Relaxed point defects in LaYAl2O6 (Pmn21)

Each is one defect in a periodic cell, named by the atoms that it adds and removes. Nearby atoms may have rearranged, and its site needn't be the most stable one. Unless it was free, the lattice is the bulk crystal's, which may come from another functional.

Si in place of one Al atom (Al15La8O48SiY8, charge -1), relaxed in r2SCAN:
80
Lattice="0 0 -10.6001 7.4936 5.333 -5.3001 7.4936 -5.333 -5.3001" pbc="T T T"
La 11.226 1.333 -18.534
O 11.235 -1.457 -18.178
O 13.223 0.019 -17.224
O 11.224 1.523 -16.115
Al 9.36 -3.997 -15.881
Al 9.353 1.339 -15.882
Al 13.108 1.333 -15.879
La 7.486 3.999 -15.89
Y 11.258 -1.366 -15.85
O 7.496 -4.116 -15.511
O 7.496 1.209 -15.522
O 12.776 -0.046 -14.601
O 9.496 2.706 -14.594
O 9.489 -2.563 -14.541
O 9.687 -0.087 -14.536
O 7.577 -1.13 -13.482
O 7.489 4.206 -13.475
Y 7.466 -4.082 -13.179
Al 5.609 -1.344 -13.226
Si 9.361 -1.33 -13.237
Al 13.116 -1.328 -13.237
La 3.741 1.333 -13.233
Y 7.463 1.304 -13.188
La 11.249 1.36 -13.236
Al 5.613 3.995 -13.228
Al 9.362 4.002 -13.228
O 3.742 -1.457 -12.867
O 11.145 -1.448 -12.892
O 5.957 -2.718 -11.974
O 9.033 -2.649 -12.039
O 9.248 -0.038 -11.987
O 5.948 2.621 -11.955
O 9.021 2.593 -11.977
O 5.752 0.026 -11.95
O 13.197 0.013 -11.927
O 11.228 1.548 -10.833
O 3.733 1.579 -10.815
La 7.475 -1.339 -10.573
Al 5.616 1.333 -10.581
Al 9.363 1.331 -10.58
Al 13.107 1.331 -10.579
La 7.492 3.995 -10.579
Y 3.722 -1.383 -10.533
Y 11.253 -1.385 -10.515
O 7.498 -4.107 -10.239
O 7.497 1.188 -10.235
O 5.483 -2.629 -9.293
O 9.485 -2.632 -9.3
O 5.275 -0.051 -9.325
O 9.7 -0.051 -9.325
O 2.2 -0.022 -9.298
O 12.782 -0.041 -9.302
O 5.5 2.695 -9.272
O 9.481 2.7 -9.29
O 7.49 -1.109 -8.174
O 7.49 4.227 -8.173
Y 7.495 -4.056 -7.883
Al 5.611 -1.332 -7.934
Al 9.365 -1.337 -7.932
La 3.754 1.323 -7.938
Y 7.484 1.285 -7.888
Al 9.363 3.997 -7.928
O 3.737 -1.44 -7.555
O 5.95 -2.72 -6.67
O 9.022 -2.717 -6.657
O 5.923 2.634 -6.664
O 9.017 2.609 -6.672
O 1.734 0.047 -6.635
O 5.74 0.036 -6.639
O 9.253 0.01 -6.607
O 3.737 1.551 -5.532
La 7.476 -1.333 -5.307
Al 1.878 1.328 -5.273
Al 5.615 1.334 -5.281
Y 3.748 -1.389 -5.215
O 5.497 -2.631 -3.987
O 5.308 -0.052 -4.006
O 2.211 -0.047 -4.008
O 5.496 2.691 -3.98
O 1.76 0.021 -1.321

Si in place of one Al atom (Al15La8O48SiY8, atomic moments summing to 0.7 μB), relaxed in r2SCAN:
80
Lattice="0 0 -10.6001 7.4936 5.333 -5.3001 7.4936 -5.333 -5.3001" pbc="T T T"
La 11.229 1.333 -18.535
O 11.235 -1.409 -18.138
O 13.293 0.029 -17.231
O 11.225 1.458 -16.141
Al 9.359 -3.999 -15.882
Al 9.354 1.336 -15.881
Al 13.109 1.333 -15.879
La 7.485 3.993 -15.89
Y 11.257 -1.372 -15.833
O 7.494 -4.07 -15.485
O 7.494 1.258 -15.486
O 12.792 -0.043 -14.601
O 9.557 2.709 -14.6
O 9.547 -2.558 -14.547
O 9.674 -0.087 -14.538
O 7.577 -1.179 -13.508
O 7.49 4.153 -13.504
Y 7.466 -4.087 -13.175
Al 5.612 -1.341 -13.226
Si 9.358 -1.33 -13.236
La 3.741 1.328 -13.231
Y 7.47 1.294 -13.177
La 11.249 1.352 -13.234
Al 5.615 3.995 -13.226
Al 9.361 4.002 -13.229
O 11.142 -1.404 -12.854
O 3.744 -1.413 -12.829
O 5.944 -2.716 -11.974
O 9.047 -2.647 -12.04
O 5.814 0.034 -11.956
O 9.185 -0.027 -11.995
O 5.94 2.619 -11.959
O 9.032 2.593 -11.978
O 13.259 0.019 -11.934
O 11.23 1.493 -10.856
O 3.732 1.527 -10.84
La 7.475 -1.34 -10.572
Al 5.615 1.334 -10.582
Al 9.367 1.332 -10.578
Al 13.105 1.331 -10.579
La 7.497 3.992 -10.582
Y 3.728 -1.388 -10.518
Y 11.253 -1.386 -10.503
O 7.499 -4.055 -10.196
O 7.498 1.239 -10.2
O 5.417 -2.62 -9.304
O 9.554 -2.62 -9.311
O 2.192 -0.026 -9.303
O 5.285 -0.047 -9.324
O 9.688 -0.046 -9.322
O 12.793 -0.038 -9.3
O 5.435 2.711 -9.289
O 9.547 2.71 -9.3
O 7.489 -1.164 -8.2
O 7.491 4.175 -8.2
Y 7.491 -4.077 -7.869
Al 5.611 -1.333 -7.935
Al 9.364 -1.338 -7.931
La 3.752 1.322 -7.939
Y 7.488 1.271 -7.874
Al 5.624 4.002 -7.939
Al 9.365 3.997 -7.929
O 3.736 -1.398 -7.521
O 5.938 -2.725 -6.677
O 9.031 -2.721 -6.664
O 5.91 2.633 -6.667
O 9.033 2.611 -6.671
O 5.8 0.042 -6.647
O 9.181 0.022 -6.619
O 1.668 0.06 -6.646
O 3.736 1.497 -5.559
La 7.475 -1.34 -5.311
Al 1.878 1.329 -5.273
Al 5.612 1.333 -5.28
Y 3.748 -1.392 -5.204
O 5.438 -2.621 -3.995
O 5.317 -0.052 -4.008
O 2.198 -0.045 -4.01
O 5.43 2.701 -3.989
O 1.691 0.03 -1.332

Si in place of one Al atom (Al39La20O120SiY20, charge +1), relaxed in r2SCAN:
200
Lattice="7.4936 -5.333 -10.6001 -7.4936 -5.333 -10.6001 7.4936 10.6661 -5.3001" pbc="T T T"
Al 5.615 -1.316 -23.839
O 5.916 0.183 -22.699
O 5.833 -2.571 -22.418
O 3.732 -3.948 -21.451
O 3.751 1.433 -21.476
La 7.49 -1.25 -21.201
Al 5.623 1.318 -21.194
Al 9.374 1.304 -21.187
Y 3.75 -1.546 -21.138
O 0.015 -9.362 -20.769
O 7.506 1.316 -20.792
O 2.173 -0.184 -20.058
O 5.328 -0.179 -20.053
O 2.154 -5.561 -19.972
O 2.1 -2.77 -19.78
O 5.389 -2.763 -19.778
O 5.398 2.569 -19.777
O 9.597 2.581 -19.8
O 2.103 -8.032 -19.716
O 0.09 -6.75 -18.823
O 7.493 -1.428 -18.819
La 3.754 -4.064 -18.552
La 3.746 1.246 -18.555
Y -0.016 -9.147 -18.487
Si 1.871 -6.652 -18.544
Y -0.014 -3.779 -18.495
Al 1.873 -1.319 -18.546
Al 5.618 -1.314 -18.541
Y 7.49 1.544 -18.482
O 3.652 -6.628 -18.148
O 3.742 -1.302 -18.125
O 3.746 4.039 -18.124
O 11.24 4.041 -18.126
O 1.59 -5.226 -17.463
O -1.563 -5.158 -17.412
O 1.576 0.171 -17.4
O 5.917 0.183 -17.403
O 9.067 0.183 -17.403
O 1.655 -7.838 -17.191
O -1.622 -7.898 -17.138
O 1.634 -2.612 -17.145
O 5.844 -2.573 -17.125
O 1.643 2.761 -17.124
O 5.846 2.766 -17.122
O 9.141 2.762 -17.131
O 3.739 -3.914 -16.174
O 3.746 1.425 -16.17
O 11.241 1.422 -16.168
La -0.011 -6.586 -15.883
Al -1.868 -4.023 -15.895
Al 1.878 -4.021 -15.884
Al 5.616 -4.02 -15.891
La 0.002 -1.248 -15.907
La 7.494 -1.245 -15.903
Al 1.871 1.314 -15.89
Al 5.622 1.315 -15.89
Al 9.365 1.314 -15.89
La 0.002 4.083 -15.902
La 7.495 4.088 -15.907
Y 3.757 -6.871 -15.824
Y 3.751 -1.537 -15.832
Y 3.745 3.784 -15.832
Y 11.244 3.784 -15.833
O 0.013 -4.06 -15.495
O 0.001 1.293 -15.471
O 7.493 1.295 -15.474
O -2.168 -5.519 -14.756
O 2.171 -5.516 -14.763
O -2.169 -0.189 -14.756
O 2.174 -0.182 -14.752
O 5.323 -0.185 -14.753
O 9.667 5.149 -14.758
O 5.318 5.15 -14.757
O 5.321 -5.514 -14.748
O 9.662 -0.184 -14.745
O 2.172 5.174 -14.742
O 12.825 5.155 -14.749
O -2.087 -2.776 -14.472
O 2.1 -2.763 -14.478
O 5.39 -2.765 -14.476
O 2.101 2.579 -14.474
O 5.392 2.567 -14.47
O 9.596 2.566 -14.472
O 12.889 2.566 -14.469
O 0 -6.756 -13.512
O 0.002 -1.428 -13.52
O 7.495 -1.429 -13.513
O 0.001 3.916 -13.511
O 7.494 3.907 -13.519
La -3.745 -4.088 -13.254
La 3.746 1.246 -13.254
La 11.243 1.24 -13.253
La 3.762 6.569 -13.255
La 11.24 6.581 -13.259
Al -5.62 -6.65 -13.241
Al -1.879 -6.648 -13.238
Al 1.877 -6.645 -13.242
Al 5.619 -6.647 -13.238
La 3.747 -4.082 -13.245
Y -0.002 -3.788 -13.189
Y 7.494 -3.795 -13.193
Al -1.871 -1.317 -13.245
Al 1.876 -1.313 -13.241
Al 5.617 -1.315 -13.244
Al 9.371 -1.32 -13.239
Y -0.002 1.545 -13.184
Y 7.496 1.545 -13.189
Al 1.877 4.024 -13.237
Al 5.619 4.018 -13.242
Al 9.37 4.019 -13.245
O -3.745 -1.301 -12.833
O 3.747 -1.294 -12.824
O 3.746 4.042 -12.82
O 11.24 4.04 -12.826
O -5.916 -5.15 -12.102
O -1.584 -5.144 -12.103
O 1.578 -5.145 -12.107
O 5.922 -5.148 -12.098
O -1.579 0.181 -12.1
O 1.574 0.188 -12.104
O 5.92 0.185 -12.105
O 9.075 0.168 -12.074
O 1.575 5.537 -12.102
O 5.916 5.527 -12.11
O 9.07 5.52 -12.107
O -1.652 -2.562 -11.816
O 1.648 -2.566 -11.823
O 5.846 -2.569 -11.825
O 9.145 -2.565 -11.807
O 1.648 2.772 -11.817
O 5.849 2.768 -11.82
O 9.142 2.763 -11.825
O 3.754 -3.896 -10.858
O 3.75 1.419 -10.865
O 3.735 6.765 -10.876
O -3.759 -3.882 -10.85
Al -5.626 -4.017 -10.598
Al -1.873 -4.014 -10.589
Al 1.872 -4.016 -10.59
Al 5.63 -4.016 -10.59
Y -3.733 -1.534 -10.553
La 0.007 -1.246 -10.606
La 7.481 -1.248 -10.628
Al -1.873 1.31 -10.588
Al 1.871 1.314 -10.589
Al 5.626 1.315 -10.592
Al 9.354 1.324 -10.59
La 7.492 4.098 -10.61
Al 5.614 6.651 -10.592
Al 9.366 6.651 -10.594
Y 3.749 -1.539 -10.536
Y 3.747 3.781 -10.532
O -0.002 -4.037 -10.173
O -0.003 1.294 -10.171
O 7.5 1.29 -10.174
O 7.488 6.639 -10.184
O 2.173 -0.186 -9.454
O 2.169 5.148 -9.451
O 5.318 5.15 -9.458
O -2.176 -0.188 -9.445
O 5.343 -0.189 -9.448
O -2.105 -2.758 -9.168
O 2.098 -2.765 -9.17
O 5.432 -2.759 -9.163
O 2.1 2.565 -9.169
O 5.401 2.562 -9.168
O 5.387 7.901 -9.173
O 9.594 7.898 -9.172
O -0.002 -1.425 -8.215
O 7.494 3.909 -8.225
Al -1.872 -1.313 -7.953
La 3.744 1.246 -7.954
Y 0.005 -3.787 -7.888
Al 1.876 -1.314 -7.941
Al 5.618 -1.313 -7.935
Y -0.001 1.545 -7.881
Al 1.875 4.016 -7.938
Al 5.618 4.021 -7.942
La 3.745 6.58 -7.95
Y 7.494 6.878 -7.887
O 3.751 -1.297 -7.525
O 3.748 4.038 -7.524
O -1.609 0.172 -6.807
O 1.575 0.184 -6.805
O 5.92 5.518 -6.807
O 1.646 -2.563 -6.521
O -1.691 -2.547 -6.525
O 1.647 2.766 -6.518
O 5.852 2.762 -6.524
O 5.847 8.1 -6.52
O 3.75 1.423 -5.57
La -0.005 -1.249 -5.306
Al 1.871 1.313 -5.292
Al 5.624 6.645 -5.291
Y 3.738 -1.541 -5.232
Y 3.746 3.787 -5.234
O -0.005 1.289 -4.883
O 2.168 -0.185 -4.153
O 2.096 2.56 -3.867
O -0.001 -1.424 -2.921

Si in place of one Al atom (Al15La8O48SiY8, charge +1), loosely relaxed in HSE06:
80
Lattice="0 0 -10.6001 7.4936 5.333 -5.3001 7.4936 -5.333 -5.3001" pbc="T T T"
Al 13.111 -1.317 -18.541
O 11.239 -1.294 -18.119
O 13.417 0.187 -17.404
O 11.229 1.405 -16.165
Al 9.352 1.325 -15.891
Al 13.116 1.312 -15.892
Y 11.255 -1.553 -15.843
O 7.503 -4.039 -15.462
O 7.495 1.289 -15.467
O 12.809 -0.197 -14.753
O 9.653 -0.239 -14.671
O 9.61 2.563 -14.479
O 9.609 -2.704 -14.412
O 7.586 -1.433 -13.537
O 7.494 3.904 -13.535
Al 13.116 -1.319 -13.253
La 11.242 1.245 -13.25
Y 7.477 -3.8 -13.186
Al 5.614 -1.315 -13.236
Si 9.362 -1.325 -13.247
Y 7.478 1.569 -13.191
O 3.748 -1.294 -12.81
O 11.138 -1.295 -12.841
O 9.072 0.102 -12.173
O 5.935 0.185 -12.12
O 13.392 0.183 -12.116
O 9.136 -2.502 -11.897
O 5.872 -2.561 -11.83
O 9.114 2.726 -11.842
O 5.859 2.773 -11.811
O 11.237 1.436 -10.881
O 3.737 1.458 -10.864
La 7.484 -1.241 -10.589
Al 1.866 1.317 -10.599
Al 5.624 1.312 -10.593
Al 9.371 1.31 -10.584
Al 13.116 1.314 -10.59
La 7.504 4.098 -10.607
Y 3.739 -1.566 -10.532
Y 11.251 -1.561 -10.522
O 7.505 -4.026 -10.182
O 7.503 1.264 -10.18
O 2.185 -0.172 -9.453
O 5.307 -0.2 -9.47
O 9.674 -0.191 -9.465
O 12.809 -0.189 -9.457
O 5.381 -2.776 -9.174
O 9.61 -2.765 -9.196
O 5.385 2.555 -9.16
O 9.607 2.558 -9.171
O 7.494 -1.446 -8.226
O 7.493 3.893 -8.234
La 3.757 1.217 -7.956
Y 7.488 -3.781 -7.885
Al 1.873 -1.318 -7.945
Al 5.615 -1.32 -7.945
Al 9.371 -1.321 -7.942
La 11.238 1.229 -7.948
Y 7.497 1.561 -7.888
O 3.742 -1.3 -7.509
O 1.563 0.199 -6.808
O 5.924 0.197 -6.818
O 9.062 0.175 -6.783
O 5.856 -2.566 -6.519
O 9.129 -2.566 -6.514
O 5.821 2.793 -6.516
O 9.126 2.768 -6.521
O 3.739 1.438 -5.589
La 7.485 -1.231 -5.327
Al 1.881 1.301 -5.29
Al 5.618 1.317 -5.293
La 7.489 4.106 -5.311
Y 3.754 -1.563 -5.223
O 2.186 -0.195 -4.159
O 5.328 -0.201 -4.161
O 5.41 -2.771 -3.858
O 5.382 2.551 -3.861
Al 1.876 -1.318 -2.642
La 3.742 1.226 -2.649
O 1.562 0.19 -1.511

Si in place of one Al atom (Al15La8O48SiY8, atomic moments summing to 0.7 μB), loosely relaxed in HSE06:
80
Lattice="0 0 -10.6001 7.4936 5.333 -5.3001 7.4936 -5.333 -5.3001" pbc="T T T"
Al 13.112 -1.325 -18.54
O 11.239 -1.312 -18.122
O 13.398 0.136 -17.355
O 11.227 1.393 -16.165
Al 9.351 1.324 -15.893
Al 13.116 1.312 -15.887
Y 11.261 -1.516 -15.834
O 7.503 -4.037 -15.467
O 7.494 1.292 -15.474
O 12.818 -0.153 -14.704
O 9.651 -0.195 -14.64
O 9.62 -2.662 -14.463
O 9.607 2.6 -14.516
O 7.582 -1.418 -13.545
O 7.496 3.918 -13.537
Al 13.124 -1.324 -13.252
La 11.246 1.271 -13.253
Y 7.477 -3.845 -13.178
Al 5.611 -1.317 -13.236
Si 9.361 -1.329 -13.248
Y 7.479 1.531 -13.188
O 3.748 -1.306 -12.81
O 11.142 -1.31 -12.838
O 5.925 0.141 -12.079
O 9.078 0.066 -12.125
O 13.383 0.131 -12.066
O 5.872 -2.609 -11.873
O 9.121 -2.549 -11.937
O 5.876 2.722 -11.857
O 9.103 2.687 -11.877
O 11.236 1.432 -10.88
O 3.735 1.462 -10.874
La 7.482 -1.267 -10.588
Al 1.867 1.317 -10.602
Al 5.621 1.313 -10.592
Al 9.369 1.313 -10.579
Al 13.115 1.314 -10.591
La 7.5 4.063 -10.604
Y 3.732 -1.535 -10.521
Y 11.259 -1.528 -10.515
O 7.504 -4.026 -10.18
O 7.502 1.267 -10.179
O 5.303 -0.156 -9.43
O 9.676 -0.151 -9.422
O 2.182 -0.136 -9.417
O 12.816 -0.145 -9.41
O 5.376 -2.732 -9.216
O 9.609 -2.725 -9.233
O 5.382 2.599 -9.204
O 9.607 2.598 -9.209
O 7.491 -1.426 -8.227
O 7.496 3.899 -8.231
La 3.755 1.247 -7.962
La 11.231 1.255 -7.95
Y 7.488 -3.811 -7.881
Al 1.873 -1.321 -7.943
Al 5.613 -1.318 -7.946
Al 9.369 -1.323 -7.942
Y 7.497 1.525 -7.881
O 3.739 -1.312 -7.511
O 1.577 0.152 -6.761
O 5.912 0.155 -6.78
O 9.071 0.135 -6.747
O 5.865 -2.61 -6.564
O 9.111 -2.607 -6.558
O 5.832 2.745 -6.561
O 9.123 2.728 -6.557
O 3.739 1.437 -5.588
La 7.478 -1.26 -5.333
Al 1.88 1.305 -5.287
Al 5.618 1.316 -5.297
La 7.489 4.074 -5.315
Y 3.753 -1.533 -5.218
O 2.183 -0.153 -4.119
O 5.327 -0.156 -4.121
O 5.401 -2.729 -3.9
O 5.384 2.593 -3.907
La 3.739 1.259 -2.655
Al 1.876 -1.32 -2.64
O 1.571 0.146 -1.469

Si in place of one Al atom (Al15La8O48SiY8, charge -1), relaxed in HSE06:
80
Lattice="0 0 -10.6001 7.4936 5.333 -5.3001 7.4936 -5.333 -5.3001" pbc="T T T"
Al 13.108 -1.336 -18.528
La 11.227 1.331 -18.538
O 11.234 -1.466 -18.162
O 13.238 0.031 -17.234
O 11.223 1.539 -16.126
Al 9.36 -3.999 -15.882
Al 9.351 1.339 -15.885
Al 13.108 1.333 -15.88
Y 11.255 -1.382 -15.842
O 7.496 -4.123 -15.494
O 7.496 1.201 -15.505
O 12.759 -0.056 -14.612
O 9.498 2.695 -14.587
O 9.492 -2.573 -14.528
O 9.708 -0.101 -14.544
O 7.582 -1.12 -13.501
O 7.489 4.217 -13.49
Y 7.464 -4.077 -13.174
Al 5.609 -1.342 -13.225
Si 9.359 -1.328 -13.237
Al 13.121 -1.324 -13.239
La 3.741 1.333 -13.233
Y 7.465 1.309 -13.184
La 11.248 1.356 -13.237
O 11.141 -1.454 -12.873
O 3.742 -1.467 -12.846
O 5.971 -2.708 -11.966
O 9.021 -2.635 -12.033
O 5.771 0.038 -11.963
O 9.233 -0.028 -11.998
O 9.008 2.6 -11.97
O 13.212 0.023 -11.937
O 5.961 2.629 -11.947
O 3.733 1.594 -10.825
O 11.228 1.562 -10.844
La 7.474 -1.333 -10.576
Al 5.617 1.331 -10.583
Al 9.364 1.331 -10.58
Al 13.106 1.331 -10.579
La 7.496 4.002 -10.586
Y 3.722 -1.4 -10.522
Y 11.254 -1.4 -10.51
O 7.499 -4.114 -10.222
O 7.498 1.181 -10.218
O 5.479 -2.642 -9.283
O 9.489 -2.643 -9.292
O 5.257 -0.061 -9.336
O 9.718 -0.062 -9.338
O 12.764 -0.051 -9.313
O 2.219 -0.033 -9.309
O 5.497 2.686 -9.264
O 9.485 2.688 -9.28
O 7.491 -1.101 -8.19
O 7.492 4.242 -8.191
Y 7.494 -4.051 -7.879
Al 1.867 -1.329 -7.929
Al 5.614 -1.33 -7.935
Al 9.362 -1.335 -7.932
La 3.754 1.325 -7.941
Y 7.481 1.287 -7.884
Al 9.362 3.999 -7.928
O 3.738 -1.45 -7.538
O 5.963 -2.714 -6.664
O 9.009 -2.711 -6.65
O 5.933 2.643 -6.658
O 9.001 2.619 -6.665
O 5.754 0.045 -6.648
O 9.239 0.021 -6.616
O 1.718 0.061 -6.647
O 3.736 1.566 -5.543
La 7.479 -1.327 -5.312
Al 1.88 1.324 -5.272
Al 5.615 1.332 -5.282
La 7.482 4.006 -5.291
Y 3.747 -1.407 -5.208
O 5.492 -2.64 -3.978
O 2.23 -0.058 -4.019
O 5.289 -0.064 -4.016
O 5.492 2.678 -3.97
O 1.742 0.03 -1.331
